Computed properties of Rb4MoS4 (P-43m)

The formula and the starting structure were drawn at random, so another structure may well be more stable.

How was it computed?
Structure relaxed by PBE in the program VASP. Also run on that structure: the hybrid HSE06@PBE (GPAW) and r2SCAN+rVV10 (VASP). Relaxed separately: the machine-learned potential PET-OMat-S.

Computing times, on virtual CPUs of a shared server
Method | k-points | One run
PBE (VASP) | 4×4×4 | not given
r2SCAN+rVV10 (VASP) | 4×4×4 | not given
HSE06@PBE (GPAW) | 2×2×2 | 1.7 min on 2 CPUs
PET-OMat-S | n/a | under 1 s on 1 CPU
One run is the wall time to compute the 9-atom cell from scratch, at fixed geometry with those k-points, plus any analysis of its bands, orbitals and charges, which differs between methods.

The formation energy's elemental references include the S8 molecule. The spins were started parallel, and another order may lie lower. A review of the runs doubts the band gap from HSE06@PBE (GPAW), as the k-points may have missed a band edge, or a crossing of bands.

Where are the atoms?
data_Rb4MoS4
_symmetry_space_group_name_H-M 'P-43m'
_symmetry_Int_Tables_number 215
_cell_length_a 6.761
_cell_length_b 6.761
_cell_length_c 6.761
_cell_angle_alpha 90
_cell_angle_beta 90
_cell_angle_gamma 90
loop_
_atom_site_label
_atom_site_fract_x
_atom_site_fract_y
_atom_site_fract_z
S1 0.3016 0.3016 0.3016
Rb1 0.2119 0.2119 0.7881
Mo1 0.5 0.5 0.5

What does the calculation predict?
Property | Method and value
Band gap (eV) | PBE gives 0.38, HSE06@PBE gives 1.44, r2SCAN+rVV10 gives 0.79
Formation energy (eV/atom) | PBE gives −0.867, PET-OMat-S gives −0.880
Spin moment per atom (μB) | PBE gives 0.22, HSE06@PBE gives 0.22, r2SCAN+rVV10 gives 0.22
Volume per atom (Å³) | PBE gives 34.34, PET-OMat-S gives 34.43
Bulk modulus (GPa) | PET-OMat-S gives 13
Harmonic-mean hole mass (m_e) | PBE gives 2.42

In PBE the valence edge is mainly Mo d and S p.

What is known of its stability?
At 0 K, PET-OMat-S finds no imaginary vibration in a supercell of 72 atoms.